Relaxed surfaces of IrCu3 (Pnma)

Miller indices refer to the conventional cell with roughly a = 4.6 Å, b = 8.6 Å, c = 5.2 Å. A slab's termination, or an adsorbate's site, needn't be the most stable one. Unless it was free, the lattice is the bulk crystal's, which may come from another functional.

A (010) slab with S added as an adsorbate (Cu48Ir16S), relaxed in r2SCAN with the first 32 atoms held:
65
Lattice="4.5264 5.1485 0 -4.5264 5.1485 0 0 0 29.1932" pbc="T T F"
Cu -0.338 1.835 5.861
Cu -2.601 5.888 5.861
Cu 1.925 5.888 5.861
Cu -0.338 6.983 5.861
Ir -2.598 3.342 5.963
Ir 1.929 3.342 5.963
Ir -0.334 4.381 5.963
Ir -0.334 9.53 5.963
Cu 1.146 1.947 7.974
Cu -1.117 5.776 7.974
Cu 3.409 5.776 7.974
Cu 1.146 7.096 7.974
Cu -1.151 3.182 8.073
Cu -3.414 4.541 8.073
Cu 1.113 4.541 8.073
Cu -1.151 8.331 8.073
Ir 0.337 0.713 10.149
Cu 0.345 3.279 10.149
Cu -1.918 4.443 10.149
Cu 2.608 4.443 10.149
Ir 0.337 5.861 10.149
Ir -1.926 7.01 10.149
Ir 2.601 7.01 10.149
Cu 0.345 8.428 10.149
Cu -1.147 3.196 12.233
Cu -3.41 4.527 12.233
Cu 1.116 4.527 12.233
Cu -1.147 8.345 12.233
Cu 1.147 1.952 12.305
Cu -1.116 5.77 12.305
Cu 3.41 5.77 12.305
Cu 1.147 7.101 12.305
Cu -0.349 1.874 14.388
Ir -2.606 3.29 14.382
Ir 1.92 3.288 14.388
Ir -0.341 4.442 14.397
Cu -2.61 5.856 14.391
Cu 1.915 5.856 14.392
Cu -0.347 7.024 14.387
Ir -0.339 9.593 14.402
Cu 1.121 1.939 16.476
Cu -1.157 3.195 16.535
Cu -1.103 5.773 16.468
Cu 3.408 5.774 16.483
Cu 1.137 7.099 16.484
Cu -1.153 8.348 16.534
Cu -3.411 4.526 16.556
Cu 1.113 4.528 16.556
Cu 0.354 3.255 18.624
Cu -1.919 4.43 18.607
Cu 2.603 4.426 18.629
Ir -1.926 7.008 18.579
Ir 2.6 6.998 18.615
Cu 0.331 8.404 18.63
Ir 0.338 0.693 18.688
Ir 0.333 5.825 18.683
Cu -1.159 3.186 20.689
Cu -3.375 4.457 20.693
Cu -1.174 5.724 20.736
Cu -1.067 8.305 20.723
Cu 1.137 1.872 20.816
Cu 1.046 4.557 20.754
Cu 3.381 5.71 20.766
Cu 1.189 7.118 20.758
S 1.928 3.302 22.313

A (010) slab with S added as an adsorbate (Cu48Ir16S), relaxed in r2SCAN with the first 32 atoms held:
65
Lattice="4.5264 5.1485 0 -4.5264 5.1485 0 0 0 29.1932" pbc="T T F"
Cu -0.338 1.835 5.861
Cu -2.601 5.888 5.861
Cu 1.925 5.888 5.861
Cu -0.338 6.983 5.861
Ir -2.598 3.342 5.963
Ir 1.929 3.342 5.963
Ir -0.334 4.381 5.963
Ir -0.334 9.53 5.963
Cu 1.146 1.947 7.974
Cu -1.117 5.776 7.974
Cu 3.409 5.776 7.974
Cu 1.146 7.096 7.974
Cu -1.151 3.182 8.073
Cu -3.414 4.541 8.073
Cu 1.113 4.541 8.073
Cu -1.151 8.331 8.073
Ir 0.337 0.713 10.149
Cu 0.345 3.279 10.149
Cu -1.918 4.443 10.149
Cu 2.608 4.443 10.149
Ir 0.337 5.861 10.149
Ir -1.926 7.01 10.149
Ir 2.601 7.01 10.149
Cu 0.345 8.428 10.149
Cu -1.147 3.196 12.233
Cu -3.41 4.527 12.233
Cu 1.116 4.527 12.233
Cu -1.147 8.345 12.233
Cu 1.147 1.952 12.305
Cu -1.116 5.77 12.305
Cu 3.41 5.77 12.305
Cu 1.147 7.101 12.305
Cu -0.345 1.871 14.391
Ir -2.603 3.288 14.39
Ir 1.921 3.285 14.393
Ir -0.342 4.439 14.398
Cu -2.61 5.853 14.396
Cu 1.917 5.852 14.385
Cu -0.349 7.017 14.391
Ir -0.339 9.582 14.386
Cu 1.147 1.949 16.492
Cu -1.151 3.189 16.542
Cu -3.417 4.522 16.549
Cu -1.12 5.771 16.49
Cu 3.41 5.765 16.461
Cu 1.143 7.093 16.469
Cu -1.146 8.341 16.541
Cu 1.11 4.527 16.552
Cu 0.333 3.263 18.629
Cu -1.917 4.438 18.626
Cu 2.598 4.436 18.6
Ir -1.924 7.003 18.644
Ir 2.604 7.008 18.614
Cu 0.354 8.42 18.637
Ir 0.338 0.676 18.652
Ir 0.336 5.86 18.652
Cu 1.152 1.991 20.748
Cu -1.151 3.112 20.719
Cu 1.154 4.501 20.689
Cu 3.356 5.714 20.734
Cu -1.157 8.366 20.682
Cu -3.469 4.564 20.776
Cu -1.107 5.744 20.827
Cu 1.129 7.103 20.767
S -1.942 4.341 22.351

A (010) slab with S added as an adsorbate (Cu48Ir16S), relaxed in r2SCAN with the first 32 atoms held:
65
Lattice="4.5264 5.1485 0 -4.5264 5.1485 0 0 0 29.1932" pbc="T T F"
Cu 1.156 1.968 5.941
Cu -1.107 5.755 5.941
Cu 3.419 5.755 5.941
Cu 1.156 7.117 5.941
Cu -1.127 3.219 5.998
Cu -3.39 4.504 5.998
Cu 1.136 4.504 5.998
Cu -1.127 8.367 5.998
Ir 0.348 0.697 8.06
Cu 0.355 3.27 8.074
Cu -1.909 4.452 8.074
Cu 2.618 4.452 8.074
Ir 0.348 5.846 8.06
Ir -1.915 7.025 8.06
Ir 2.611 7.025 8.06
Cu 0.355 8.419 8.074
Cu -1.147 3.196 10.149
Cu -3.41 4.527 10.149
Cu 1.116 4.527 10.149
Cu -1.147 8.345 10.149
Cu 1.147 1.952 10.221
Cu -1.116 5.77 10.221
Cu 3.41 5.77 10.221
Cu 1.147 7.101 10.221
Cu -0.345 1.869 12.305
Ir -2.601 3.287 12.305
Ir 1.926 3.287 12.305
Ir -0.337 4.436 12.305
Cu -2.608 5.853 12.305
Cu 1.918 5.853 12.305
Cu -0.345 7.018 12.305
Ir -0.337 9.584 12.305
Cu 1.152 1.96 14.395
Cu -1.116 5.775 14.393
Cu 3.414 5.782 14.396
Cu 1.155 7.106 14.391
Cu -1.144 3.209 14.472
Cu -3.405 4.537 14.468
Cu 1.115 4.529 14.461
Cu -1.141 8.347 14.463
Cu 2.616 4.463 16.527
Ir 0.345 5.875 16.54
Cu 0.351 8.445 16.545
Ir 0.344 0.73 16.552
Cu 0.343 3.29 16.566
Cu -1.912 4.462 16.57
Ir -1.919 7.026 16.554
Ir 2.603 7.036 16.563
Cu -3.399 4.544 18.647
Cu 1.112 4.555 18.595
Cu -1.133 8.365 18.602
Cu 1.167 1.946 18.732
Cu -1.166 3.234 18.709
Cu -1.105 5.787 18.747
Cu 3.413 5.836 18.692
Cu 1.139 7.13 18.71
Ir 1.914 3.418 20.69
Ir -0.398 9.638 20.706
Cu -0.344 1.913 20.8
Ir -0.255 4.514 20.844
Cu 1.918 5.972 20.805
Cu -0.337 7.111 20.805
Ir -2.697 3.374 20.863
Cu -2.615 6.022 20.953
S -1.715 4.51 22.498
